Relaxed structures from a DFT study of these cases:
- Al on In's site with added H near the interface of amorphous Al2O3 on bixbyite In2O3(001)
- Al on In's site near the interface of amorphous Al2O3 on bixbyite In2O3(001)

They can include metastable forms and reference structures, such as a clean host or a free molecule. Learned potentials proposed many of the starting structures, and made any amorphous part.

A periodic cell (Al45In47O138, charge +2), relaxed in r2SCAN:
230
Lattice="10.1571 0 0 0 10.1571 0 0 0 26.5713" pbc="T T T"
O 9.604 3.238 0.001
O 6.485 4.04 0.137
O 1.966 4.569 0.278
O 3.868 9.498 0.366
In 2.673 7.791 0.935
In 0.074 5 1.048
In 7.872 2.717 1.107
In 7.58 7.78 1.12
In 0.208 9.85 1.052
In 5.285 0.601 1.247
In 2.698 2.815 1.21
In 5.33 5.453 1.233
O 9.308 1.256 2.105
O 4.19 4.065 2.229
O 1.17 6.462 2.156
O 6.299 9.123 2.157
O 3.993 6.821 2.337
O 1.697 9.191 2.443
O 8.738 4.167 2.482
O 6.772 6.367 2.531
O 9.052 8.674 2.474
O 3.653 1.368 2.554
O 6.503 1.76 2.644
O 1.378 3.647 2.682
In 7.82 0.135 3.312
In 2.639 5.275 3.283
In 9.967 2.698 3.64
In 0.456 7.795 3.649
In 4.904 2.711 3.739
In 5.504 7.784 3.654
In 2.64 0.186 3.978
In 7.79 5.273 4.042
O 1.332 1.73 4.83
O 6.427 3.724 4.817
O 3.992 8.765 4.757
O 8.734 1.284 4.882
O 3.636 4.18 4.907
O 1.726 6.389 4.883
O 9.089 6.875 4.875
O 6.806 9.211 4.903
O 9.197 4.058 5.248
O 4.087 1.377 5.292
O 6.314 6.485 5.265
O 1.187 9.13 5.28
In 0.136 0.572 6.219
In 2.661 2.743 6.196
In 7.759 2.739 6.185
In 5.2 4.93 6.212
In 0.169 5.591 6.187
In 2.688 7.794 6.198
In 5.219 10.008 6.178
In 7.701 7.792 6.278
O 6.34 1.39 7.209
O 1.223 4.038 7.21
O 4.143 6.487 7.215
O 9.345 9.098 7.41
O 6.778 4.146 7.543
O 3.661 9.227 7.54
O 1.665 1.304 7.587
O 8.751 6.386 7.592
O 1.404 6.772 7.644
O 8.931 1.637 7.667
O 4.006 3.677 7.658
O 6.513 8.996 7.702
Al 7.508 0.447 8.293
In 2.71 5.22 8.439
In 0.439 2.685 8.74
In 4.905 7.85 8.744
In 5.546 2.734 8.759
O 8.857 9.448 8.816
In 10.092 7.558 8.86
In 2.669 0.173 9.076
In 7.742 5.233 9.075
O 6.903 1.149 9.836
O 9.102 3.675 9.846
O 6.426 6.835 9.828
O 4.053 1.72 9.904
O 1.263 8.758 9.949
O 1.698 4.117 9.975
O 3.65 6.389 9.955
O 1.283 1.372 10.334
O 6.362 4.028 10.288
O 4.048 9.15 10.302
O 9.148 6.439 10.384
In 7.794 2.674 11.246
In 5.188 0.501 11.305
In 2.7 2.681 11.337
In 0.141 4.831 11.331
In 5.208 5.568 11.271
In 2.7 7.794 11.316
In 7.652 7.651 11.39
In 0.278 10.065 11.413
O 4.134 4.008 12.165
O 6.295 9.096 12.181
O 1.234 6.41 12.31
O 9.185 1.348 12.352
O 9.112 8.757 12.415
O 6.413 1.78 12.565
O 8.738 4.081 12.625
O 6.738 6.261 12.631
O 1.35 3.618 12.745
O 4.023 6.849 12.691
O 1.722 9.165 12.695
O 3.624 1.274 12.818
In 7.653 0.118 13.41
In 2.716 5.245 13.396
In 0.42 7.711 13.794
In 4.92 2.706 13.864
In 9.988 2.715 13.945
In 5.473 7.688 13.999
In 7.859 5.258 14.177
In 2.577 0.063 14.328
O 3.802 4.214 14.803
O 8.897 6.998 14.773
O 7.001 8.91 14.827
O 4.161 9.014 15.022
O 1.06 1.404 15.075
O 6.697 3.535 15.082
O 8.676 1.11 15.161
O 5.82 1.183 15.153
O 2.129 6.291 15.22
O 9.329 4.158 15.33
O 6.103 6.104 15.27
O 1.086 8.908 15.415
Al 7.247 1.967 15.785
Al 8.017 8.056 15.94
Al 4.787 0.121 16.098
Al 10.141 0.164 16.095
O 3.351 1.16 16.233
Al 6.038 4.704 16.29
Al 3.056 4.898 16.288
O 1.587 3.855 16.389
Al 1.92 2.087 16.74
Al 0.041 4.749 16.734
Al 1.666 7.266 16.679
O 9.132 9.059 16.91
O 4.621 4.066 17.116
O 0.082 6.491 17.153
O 7.078 7.577 17.339
O 7.482 4.843 17.391
O 0.636 1.067 17.528
O 7.298 2.041 17.541
O 2.836 6.095 17.628
O 5.599 9.878 17.57
O 1.456 8.484 18.007
O 9.77 3.916 18.322
Al 8.006 3.433 18.437
Al 7.608 6.298 18.398
Al 9.856 8.147 18.37
O 2.448 2.78 18.457
Al 4.172 3.192 18.577
Al 5.866 8.274 18.575
Al 6.509 0.799 18.721
O 4.142 7.984 18.946
Al 0.76 0.708 19.281
Al 2.602 8.711 19.336
O 5.004 1.793 19.366
Al 1.102 3.588 19.372
Al 3.366 6.218 19.395
O 6.217 6.582 19.383
O 8.913 6.948 19.444
O 6.823 9.394 19.598
O 9.74 9.54 19.604
O 6.926 3.907 19.718
O 4.289 4.564 19.658
O 2.462 0.263 19.75
O 7.717 1.453 20.016
O 0.31 2.192 20.18
O 1.887 4.876 20.269
O 2.113 7.324 20.288
Al 5.95 5.32 20.599
Al 8.238 9.84 20.662
Al 3.942 1.012 20.775
Al 6.507 2.571 20.922
O 4.303 6.277 21.207
Al 8.577 6.79 21.256
Al 3.703 4.247 21.431
O 3.11 2.482 21.512
Al 9.292 2.28 21.588
Al 1.67 6.177 21.637
O 5.552 1.23 21.731
O 7.317 5.684 21.735
O 5.461 3.951 21.794
O 7.909 8.378 21.799
O 3.747 9.51 21.774
O 9.178 0.546 22.017
O 10.063 6.128 22.005
O 7.778 2.958 22.104
Al 4.002 7.732 22.191
O 0.172 3.404 22.521
O 2.521 4.688 22.715
Al 1.851 2.871 22.834
O 2.41 7.365 22.856
O 1.499 0.99 22.957
Al 6.949 4.248 23.084
Al 2.943 0.01 23.204
Al 6.954 8.307 23.34
Al 0.011 0.09 23.402
Al 9.966 4.973 23.407
Al 5.74 1.199 23.477
O 5.229 7.75 23.491
O 0.122 8.587 23.961
O 6.908 10.034 23.983
O 4.117 0.94 24.127
O 6.18 2.74 24.17
O 8.443 4.682 24.174
O 6.13 5.4 24.178
O 7.958 7.391 24.441
Al 1.765 7.722 24.527
O 1.679 3.168 24.621
O 0.859 5.9 24.572
O 2.506 9.366 24.663
O 9.496 1.07 24.786
Al 4.842 6.389 24.882
Al 2.341 4.896 25.151
O 4.124 4.615 25.341
Al 7.502 5.81 25.254
Al 7.928 0.37 25.374
O 3.143 6.837 25.448
Al 9.458 7.788 25.393
Al 0.473 2.267 25.57
Al 5.282 3.292 25.573
Al 3.236 0.49 25.748
O 6.03 6.766 26.295
O 0.879 8.101 26.345
O 8.613 9.164 26.313
O 4.23 2.029 26.439
O 1.596 1.189 26.538
O 6.954 1.18 26.537
O 8.793 6.358 26.549

A periodic cell (Al45In47O138, charge -1, net moment 1 μB), relaxed in r2SCAN:
230
Lattice="10.1571 0 0 0 10.1571 0 0 0 26.5713" pbc="T T T"
O 6.489 4.034 0.124
O 1.956 4.509 0.268
O 3.879 9.476 0.35
In 2.671 7.776 0.969
In 7.874 2.698 1.136
In 0.086 4.958 1.106
In 0.213 9.841 1.086
In 7.608 7.756 1.161
In 5.288 0.574 1.267
In 2.709 2.788 1.255
In 5.359 5.438 1.278
O 9.312 1.25 2.107
O 1.196 6.447 2.146
O 6.311 9.099 2.147
O 4.206 4.034 2.237
O 4.008 6.797 2.336
O 1.719 9.176 2.428
O 8.737 4.141 2.501
O 6.797 6.343 2.545
O 9.074 8.667 2.476
O 3.663 1.339 2.566
O 6.506 1.744 2.633
O 1.367 3.643 2.687
In 7.825 0.126 3.35
In 2.66 5.253 3.333
In 9.981 2.679 3.707
In 0.472 7.764 3.674
In 5.509 7.767 3.693
In 4.924 2.683 3.788
In 2.662 0.158 4.027
In 7.791 5.229 4.1
O 9.092 6.826 4.829
O 3.997 8.738 4.779
O 8.752 1.273 4.892
O 1.346 1.699 4.855
O 6.453 3.672 4.857
O 3.656 4.146 4.917
O 1.726 6.36 4.892
O 6.772 9.198 4.878
O 1.227 9.108 5.243
O 4.119 1.35 5.317
O 9.212 4.021 5.295
O 6.312 6.456 5.271
In 2.678 2.713 6.242
In 0.151 5.598 6.243
In 2.674 7.782 6.234
In 0.12 0.481 6.267
In 7.801 2.666 6.279
In 5.221 4.9 6.261
In 7.726 7.818 6.258
In 5.259 9.991 6.259
O 6.471 1.277 7.242
O 1.251 4.045 7.228
O 4.108 6.454 7.219
O 9.05 9.21 7.227
O 1.691 1.279 7.586
O 6.81 4.111 7.563
O 8.712 6.381 7.557
O 3.66 9.221 7.55
O 4.034 3.655 7.685
O 1.321 6.838 7.661
O 9.023 1.595 7.801
O 6.495 8.895 7.787
Al 7.749 0.178 8.42
In 2.678 5.248 8.45
In 9.901 7.839 8.735
In 0.467 2.681 8.77
In 5.609 2.661 8.752
In 4.885 7.828 8.759
In 2.671 0.172 9.105
In 7.766 5.249 9.091
O 6.876 1.182 9.824
O 6.402 6.801 9.822
O 8.625 9.329 9.811
O 4.038 1.732 9.919
O 9.119 3.695 9.859
O 1.29 8.775 9.879
O 1.709 4.129 9.995
O 3.629 6.394 9.972
O 6.369 4.029 10.299
O 9.181 6.482 10.325
O 4.063 9.152 10.324
O 1.259 1.375 10.361
In 7.8 2.674 11.222
In 7.695 7.836 11.211
In 0.073 10.016 11.243
In 5.221 0.525 11.269
In 2.684 2.686 11.34
In 0.132 4.903 11.291
In 5.245 5.596 11.267
In 2.657 7.823 11.291
O 4.142 4.035 12.17
O 6.266 9.133 12.221
O 1.222 6.438 12.343
O 9.174 1.374 12.368
O 6.42 1.806 12.584
O 8.746 4.111 12.617
O 6.797 6.385 12.581
O 9.066 8.781 12.58
O 1.648 9.206 12.645
O 4.014 6.878 12.682
O 3.625 1.305 12.836
O 1.361 3.659 12.757
In 7.66 0.135 13.414
In 2.731 5.275 13.378
In 4.926 2.737 13.829
In 0.368 7.772 13.759
In 9.989 2.736 13.901
In 5.51 7.748 13.907
In 7.869 5.321 14.113
In 2.561 0.064 14.254
O 3.837 4.258 14.813
O 8.913 6.997 14.854
O 6.974 8.966 14.875
O 4.15 9.04 14.995
O 1.065 1.412 15.076
O 6.717 3.567 15.069
O 8.68 1.124 15.195
O 5.804 1.235 15.183
O 6.115 6.155 15.242
O 2.143 6.281 15.246
O 9.335 4.175 15.322
O 1.098 8.898 15.434
Al 7.251 1.999 15.774
Al 7.993 8.076 15.939
Al 4.777 0.136 16.076
Al 10.136 0.176 16.082
Al 6.021 4.739 16.231
O 3.352 1.17 16.271
Al 3.056 4.936 16.275
O 1.601 3.871 16.412
Al 1.669 7.318 16.641
Al 1.916 2.088 16.712
Al 0.055 4.78 16.704
O 9.132 9.065 16.919
O 4.636 4.095 17.122
O 0.111 6.512 17.189
O 7.455 4.875 17.38
O 7.063 7.604 17.353
O 0.63 1.078 17.524
O 7.3 2.056 17.545
O 2.852 6.126 17.633
O 5.578 9.892 17.573
O 1.464 8.507 18.014
O 9.759 3.938 18.302
Al 9.866 8.132 18.349
Al 7.994 3.474 18.395
Al 7.59 6.317 18.39
O 2.449 2.774 18.464
Al 4.169 3.194 18.551
Al 5.853 8.292 18.569
Al 6.513 0.807 18.706
O 4.143 7.998 18.977
Al 0.759 0.704 19.262
Al 1.09 3.591 19.337
Al 2.598 8.714 19.344
O 5.014 1.808 19.376
Al 3.35 6.214 19.389
O 6.208 6.587 19.391
O 8.9 6.949 19.443
O 6.818 9.4 19.595
O 9.742 9.533 19.604
O 6.933 3.902 19.713
O 4.282 4.557 19.657
O 2.458 0.267 19.761
O 7.718 1.438 20.033
O 0.302 2.192 20.158
O 1.867 4.886 20.235
O 2.106 7.327 20.297
Al 5.945 5.312 20.589
Al 8.238 9.83 20.655
Al 3.938 1.01 20.771
Al 6.496 2.562 20.909
O 4.294 6.265 21.21
Al 8.57 6.782 21.25
Al 3.701 4.238 21.419
O 3.107 2.476 21.509
Al 9.27 2.268 21.555
Al 1.663 6.166 21.634
O 5.544 1.222 21.733
O 7.313 5.674 21.727
O 5.456 3.942 21.784
O 7.902 8.37 21.796
O 3.743 9.501 21.773
O 9.179 0.537 22.011
O 10.053 6.117 22
O 7.764 2.947 22.1
Al 3.994 7.721 22.194
O 0.153 3.392 22.493
O 2.497 4.679 22.674
Al 1.832 2.863 22.813
O 1.498 0.978 22.942
O 2.401 7.355 22.858
Al 6.943 4.236 23.085
Al 2.942 0.002 23.204
Al 6.951 8.296 23.346
Al 0.008 0.086 23.403
Al 9.962 4.955 23.404
Al 5.741 1.191 23.48
O 5.227 7.746 23.484
O 0.114 8.581 23.955
O 6.914 10.027 23.98
O 4.118 0.928 24.122
O 6.171 2.736 24.164
O 8.436 4.672 24.167
O 6.131 5.399 24.162
O 7.958 7.377 24.436
Al 1.762 7.708 24.544
O 1.657 3.161 24.592
O 0.863 5.875 24.555
O 2.508 9.354 24.657
O 9.497 1.069 24.779
Al 4.835 6.353 24.896
Al 2.333 4.878 25.162
O 4.114 4.579 25.291
Al 7.492 5.798 25.269
Al 7.933 0.363 25.385
O 3.139 6.805 25.44
Al 9.453 7.781 25.403
Al 0.477 2.263 25.582
Al 5.278 3.27 25.585
Al 3.238 0.479 25.757
O 6.025 6.731 26.289
O 0.888 8.075 26.32
O 8.617 9.156 26.311
O 4.228 2.011 26.439
O 1.603 1.178 26.523
O 6.944 1.184 26.52
O 8.796 6.346 26.545
O 9.591 3.231 26.565

A periodic cell (Al45In47O138, charge +2), relaxed in r2SCAN:
230
Lattice="10.1571 0 0 0 10.1571 0 0 0 26.5713" pbc="T T T"
O 9.609 3.224 0
O 6.495 4.029 0.138
O 1.972 4.548 0.281
O 3.878 9.49 0.365
In 2.68 7.782 0.93
In 0.078 4.985 1.046
In 7.881 2.705 1.11
In 7.59 7.768 1.124
In 0.214 9.842 1.055
In 5.296 0.589 1.248
In 2.706 2.797 1.219
In 5.336 5.441 1.229
O 9.316 1.246 2.117
O 1.182 6.445 2.141
O 4.204 4.047 2.231
O 6.309 9.113 2.157
O 3.999 6.809 2.333
O 1.71 9.178 2.438
O 8.75 4.146 2.487
O 6.778 6.351 2.526
O 9.059 8.669 2.476
O 3.668 1.351 2.572
O 6.513 1.752 2.643
O 1.387 3.622 2.693
In 7.825 0.13 3.321
In 2.648 5.257 3.272
In 0.469 7.774 3.633
In 5.504 7.777 3.646
In 4.92 2.693 3.749
In 9.977 2.673 3.658
In 2.657 0.164 3.988
In 7.788 5.238 4.038
O 1.336 1.689 4.843
O 6.442 3.684 4.848
O 9.098 6.834 4.825
O 4.009 8.76 4.77
O 8.736 1.262 4.91
O 3.642 4.159 4.899
O 1.74 6.365 4.869
O 6.787 9.222 4.904
O 6.312 6.471 5.241
O 4.132 1.373 5.335
O 9.201 4.025 5.261
O 1.218 9.101 5.263
In 0.136 0.488 6.237
In 2.653 2.728 6.186
In 7.792 2.705 6.233
In 5.198 4.93 6.19
In 0.172 5.58 6.163
In 2.697 7.78 6.183
In 7.726 7.794 6.22
In 5.241 9.994 6.231
O 1.231 4.046 7.207
O 4.126 6.469 7.207
O 9.066 9.2 7.342
O 6.448 1.307 7.358
O 6.779 4.139 7.537
O 8.73 6.361 7.531
O 1.686 1.294 7.586
O 3.983 3.688 7.646
O 1.362 6.817 7.617
O 3.663 9.216 7.553
O 9.016 1.617 7.728
O 6.51 8.894 7.738
Al 7.765 0.185 8.175
In 2.675 5.255 8.418
In 0.465 2.695 8.748
In 5.522 2.762 8.687
In 9.976 7.733 8.669
In 4.884 7.831 8.749
In 2.663 0.175 9.08
In 7.758 5.249 9.066
O 6.398 6.792 9.829
O 4.167 1.689 9.915
O 9.115 3.708 9.857
O 3.615 6.402 9.949
O 1.147 8.822 9.877
O 7.275 0.75 9.959
O 1.708 4.138 9.967
O 8.323 9.804 9.959
O 6.379 3.949 10.261
O 9.158 6.555 10.29
O 3.988 9.141 10.322
O 1.317 1.395 10.352
In 2.708 2.716 11.331
In 7.836 2.732 11.312
In 0.142 4.914 11.291
In 5.218 5.586 11.268
In 2.619 7.801 11.294
In 7.655 7.767 11.319
In 5.074 0.446 11.434
In 0.155 10.098 11.364
O 4.153 4.026 12.155
O 6.239 9.093 12.246
O 1.203 6.451 12.322
O 9.182 1.412 12.406
O 6.395 1.782 12.516
O 9.073 8.793 12.525
O 8.763 4.16 12.619
O 6.766 6.315 12.588
O 1.675 9.21 12.646
O 1.358 3.673 12.724
O 4.002 6.866 12.664
O 3.6 1.306 12.834
In 7.639 0.133 13.446
In 2.714 5.282 13.398
In 0.373 7.768 13.791
In 4.926 2.735 13.864
In 10.024 2.764 13.951
In 5.471 7.703 13.972
In 7.857 5.307 14.165
In 2.544 0.064 14.318
O 3.788 4.217 14.793
O 8.896 7.008 14.819
O 6.975 8.925 14.862
O 4.153 9.039 14.983
O 5.832 1.197 15.125
O 1.059 1.427 15.08
O 6.702 3.55 15.067
O 8.675 1.116 15.184
O 6.087 6.107 15.245
O 2.155 6.301 15.235
O 9.322 4.178 15.329
O 1.075 8.934 15.408
Al 7.252 1.987 15.785
Al 8.006 8.075 15.957
Al 4.793 0.129 16.072
Al 10.129 0.181 16.102
O 3.36 1.174 16.219
Al 6.044 4.718 16.283
Al 3.058 4.905 16.287
O 1.585 3.864 16.387
Al 1.927 2.094 16.736
Al 0.039 4.757 16.737
Al 1.678 7.26 16.692
O 9.132 9.067 16.925
O 4.628 4.072 17.106
O 0.096 6.494 17.168
O 7.066 7.574 17.344
O 7.483 4.852 17.389
O 0.642 1.075 17.531
O 7.287 2.056 17.538
O 2.844 6.092 17.639
O 5.597 9.887 17.555
O 1.464 8.49 18.004
O 9.77 3.919 18.322
Al 8.006 3.439 18.438
Al 7.603 6.301 18.406
Al 9.864 8.145 18.371
O 2.455 2.787 18.452
Al 4.179 3.198 18.57
Al 5.863 8.281 18.573
Al 6.506 0.805 18.713
O 4.143 7.989 18.95
Al 0.764 0.71 19.282
Al 2.603 8.714 19.34
O 5.007 1.798 19.364
Al 1.106 3.589 19.37
Al 3.375 6.221 19.401
O 6.214 6.587 19.391
O 8.912 6.95 19.445
O 6.822 9.4 19.591
O 9.746 9.54 19.606
O 6.929 3.914 19.719
O 4.294 4.565 19.657
O 2.465 0.266 19.752
O 7.72 1.456 20.007
O 0.315 2.195 20.18
O 1.893 4.871 20.276
O 2.112 7.322 20.287
Al 5.951 5.321 20.604
Al 8.239 9.842 20.657
Al 3.946 1.012 20.774
Al 6.509 2.572 20.919
O 4.302 6.276 21.208
Al 8.58 6.79 21.258
Al 3.703 4.243 21.429
O 3.114 2.479 21.513
Al 9.297 2.281 21.588
Al 1.673 6.175 21.639
O 5.557 1.228 21.728
O 7.319 5.685 21.739
O 5.463 3.95 21.793
O 7.91 8.379 21.796
O 3.751 9.507 21.774
O 9.179 0.546 22.014
O 10.065 6.126 22.006
O 7.782 2.958 22.1
Al 4.005 7.731 22.194
O 0.177 3.401 22.525
O 2.527 4.683 22.721
Al 1.856 2.866 22.835
O 2.413 7.362 22.856
O 1.502 0.984 22.955
Al 6.952 4.244 23.084
Al 2.946 0.007 23.204
Al 6.957 8.303 23.34
Al 0.014 0.085 23.398
Al 9.97 4.969 23.408
Al 5.745 1.195 23.475
O 5.233 7.746 23.493
O 0.127 8.582 23.959
O 6.912 10.029 23.983
O 4.122 0.936 24.126
O 6.184 2.735 24.169
O 8.446 4.678 24.174
O 6.133 5.395 24.177
O 7.963 7.387 24.439
Al 1.769 7.716 24.529
O 1.688 3.157 24.622
O 0.865 5.891 24.575
O 2.514 9.359 24.663
O 9.503 1.062 24.785
Al 4.847 6.383 24.884
Al 2.348 4.884 25.154
O 4.132 4.608 25.35
Al 7.506 5.806 25.254
Al 7.934 0.362 25.374
O 3.148 6.829 25.448
Al 9.463 7.784 25.393
Al 0.482 2.256 25.57
Al 5.289 3.282 25.576
Al 3.245 0.481 25.749
O 6.037 6.758 26.294
O 0.884 8.095 26.342
O 8.619 9.157 26.315
O 4.237 2.017 26.444
O 1.603 1.178 26.541
O 6.961 1.172 26.537
O 8.799 6.35 26.547

A periodic cell (Al45In47O138, charge +2), relaxed in r2SCAN:
230
Lattice="10.1571 0 0 0 10.1571 0 0 0 26.5713" pbc="T T T"
O 9.611 3.209 0
O 6.5 4.009 0.136
O 1.977 4.53 0.277
O 3.881 9.472 0.358
In 2.683 7.761 0.922
In 0.083 4.965 1.046
In 7.884 2.685 1.109
In 7.597 7.742 1.124
In 0.217 9.824 1.052
In 5.299 0.569 1.242
In 2.711 2.781 1.222
In 5.331 5.413 1.218
O 9.32 1.226 2.12
O 1.191 6.42 2.139
O 6.311 9.087 2.141
O 4.211 4.022 2.246
O 3.998 6.779 2.321
O 1.716 9.152 2.419
O 8.751 4.117 2.494
O 6.782 6.313 2.518
O 9.064 8.648 2.476
O 3.674 1.329 2.572
O 6.514 1.734 2.639
O 1.385 3.603 2.692
In 7.824 0.112 3.313
In 2.652 5.228 3.283
In 0.476 7.743 3.624
In 5.507 7.736 3.624
In 9.974 2.656 3.666
In 4.926 2.66 3.763
In 2.667 0.131 3.972
In 7.776 5.186 4.043
O 1.349 1.669 4.832
O 9.105 6.777 4.794
O 4.006 8.704 4.755
O 8.718 1.255 4.914
O 6.444 3.624 4.904
O 3.648 4.119 4.915
O 1.736 6.328 4.878
O 6.785 9.179 4.866
O 6.309 6.417 5.226
O 1.248 9.078 5.223
O 4.152 1.329 5.342
O 9.193 3.994 5.29
In 0.149 0.457 6.193
In 2.657 2.696 6.203
In 5.197 4.897 6.218
In 0.162 5.562 6.188
In 2.681 7.748 6.191
In 7.751 7.738 6.17
In 5.227 9.891 6.197
In 7.809 2.684 6.297
O 1.209 4.01 7.22
O 4.127 6.457 7.207
O 9.162 9.097 7.205
O 6.161 1.391 7.383
O 8.731 6.34 7.54
O 1.681 1.266 7.578
O 6.755 4.095 7.608
O 1.337 6.809 7.631
O 3.675 9.188 7.551
O 8.996 1.49 7.715
O 3.94 3.708 7.678
O 6.576 8.85 7.655
Al 7.987 10.051 8.285
In 2.638 5.271 8.437
In 4.903 7.824 8.738
In 9.953 7.753 8.742
O 6.63 1.048 8.796
In 0.443 2.656 8.75
In 5.407 2.914 8.887
In 2.663 0.163 9.08
In 7.771 5.257 9.078
O 6.406 6.815 9.816
O 8.592 9.368 9.835
O 9.087 3.652 9.863
O 1.262 8.778 9.867
O 4.053 1.73 9.994
O 1.677 4.135 9.975
O 3.625 6.4 9.957
O 1.264 1.377 10.342
O 9.174 6.473 10.315
O 4.023 9.144 10.308
O 6.391 4.056 10.362
In 7.692 7.834 11.245
In 0.154 4.925 11.298
In 5.221 5.657 11.31
In 2.625 7.814 11.291
In 0.09 10.041 11.276
In 2.642 2.723 11.358
In 7.838 2.849 11.395
In 4.961 0.448 11.491
O 4.13 4.055 12.153
O 6.253 9.153 12.204
O 1.213 6.464 12.339
O 9.149 1.426 12.363
O 6.37 1.79 12.421
O 6.794 6.398 12.59
O 9.067 8.808 12.565
O 1.662 9.234 12.632
O 8.785 4.212 12.663
O 4.004 6.904 12.68
O 1.341 3.686 12.753
O 3.567 1.339 12.878
In 7.645 0.148 13.424
In 2.713 5.308 13.409
In 4.917 2.775 13.848
In 0.374 7.796 13.788
In 10.013 2.767 13.972
In 5.497 7.734 13.961
In 7.866 5.364 14.182
In 2.524 0.065 14.323
O 3.795 4.249 14.8
O 8.914 7.037 14.852
O 6.98 8.957 14.861
O 6.699 3.573 15.042
O 4.163 9.066 14.96
O 5.836 1.222 15.083
O 1.057 1.44 15.093
O 8.677 1.143 15.167
O 6.086 6.129 15.243
O 2.157 6.315 15.25
O 9.314 4.191 15.347
O 1.076 8.946 15.42
Al 7.25 2.011 15.767
Al 8.006 8.109 15.963
Al 4.801 0.154 16.05
Al 10.133 0.197 16.11
O 3.368 1.194 16.22
Al 6.039 4.732 16.272
Al 3.059 4.922 16.295
O 1.588 3.877 16.394
Al 1.932 2.106 16.743
Al 0.042 4.77 16.747
Al 1.679 7.273 16.702
O 9.13 9.093 16.936
O 4.631 4.081 17.107
O 0.102 6.506 17.186
O 7.066 7.589 17.341
O 7.478 4.862 17.382
O 0.646 1.088 17.538
O 7.281 2.071 17.522
O 5.606 9.903 17.533
O 2.853 6.107 17.649
O 1.463 8.505 18.01
O 9.769 3.929 18.329
Al 8.004 3.448 18.43
Al 7.596 6.31 18.4
Al 9.863 8.15 18.375
O 2.457 2.796 18.457
Al 4.181 3.206 18.569
Al 5.862 8.295 18.563
Al 6.508 0.815 18.701
O 4.145 8.012 18.95
Al 0.763 0.713 19.286
Al 2.6 8.721 19.346
O 5.008 1.804 19.362
Al 1.106 3.592 19.377
Al 3.403 6.242 19.401
O 6.202 6.59 19.379
O 8.903 6.956 19.444
O 6.817 9.41 19.584
O 9.746 9.543 19.612
O 6.925 3.919 19.711
O 4.293 4.572 19.657
O 2.464 0.272 19.758
O 7.72 1.463 19.993
O 0.315 2.197 20.184
O 1.894 4.857 20.303
O 2.116 7.317 20.282
Al 5.95 5.323 20.599
Al 8.234 9.847 20.654
Al 3.948 1.013 20.773
Al 6.508 2.573 20.91
O 4.309 6.286 21.203
Al 8.579 6.792 21.256
Al 3.696 4.241 21.427
O 3.116 2.475 21.516
Al 9.301 2.283 21.591
Al 1.673 6.174 21.637
O 5.562 1.225 21.723
O 7.317 5.688 21.733
O 5.461 3.95 21.787
O 7.906 8.381 21.791
O 3.753 9.505 21.772
O 9.172 0.548 22.014
O 10.064 6.125 22.004
O 7.783 2.961 22.09
Al 4.008 7.731 22.197
O 0.181 3.398 22.53
O 2.54 4.678 22.74
Al 1.861 2.861 22.838
O 2.412 7.359 22.852
O 1.5 0.977 22.951
Al 6.949 4.24 23.078
Al 2.945 0.003 23.201
Al 6.958 8.296 23.338
Al 0.011 0.078 23.394
Al 9.968 4.967 23.406
Al 5.746 1.187 23.471
O 5.234 7.742 23.496
O 0.126 8.574 23.954
O 6.914 10.021 23.981
O 4.123 0.927 24.123
O 6.185 2.727 24.163
O 8.444 4.67 24.169
O 6.13 5.388 24.171
O 7.964 7.377 24.435
Al 1.769 7.707 24.525
O 1.696 3.14 24.625
O 0.865 5.881 24.572
O 2.514 9.351 24.658
O 9.505 1.051 24.785
Al 4.85 6.375 24.884
Al 2.354 4.871 25.147
Al 7.505 5.796 25.25
Al 7.938 0.347 25.373
O 4.141 4.597 25.367
O 3.149 6.815 25.439
Al 9.466 7.77 25.388
Al 0.487 2.242 25.571
Al 5.293 3.264 25.576
Al 3.247 0.468 25.747
O 6.041 6.741 26.292
O 0.888 8.077 26.333
O 8.624 9.142 26.314
O 4.24 2.001 26.445
O 1.606 1.164 26.542
O 6.963 1.157 26.533
O 8.803 6.333 26.543
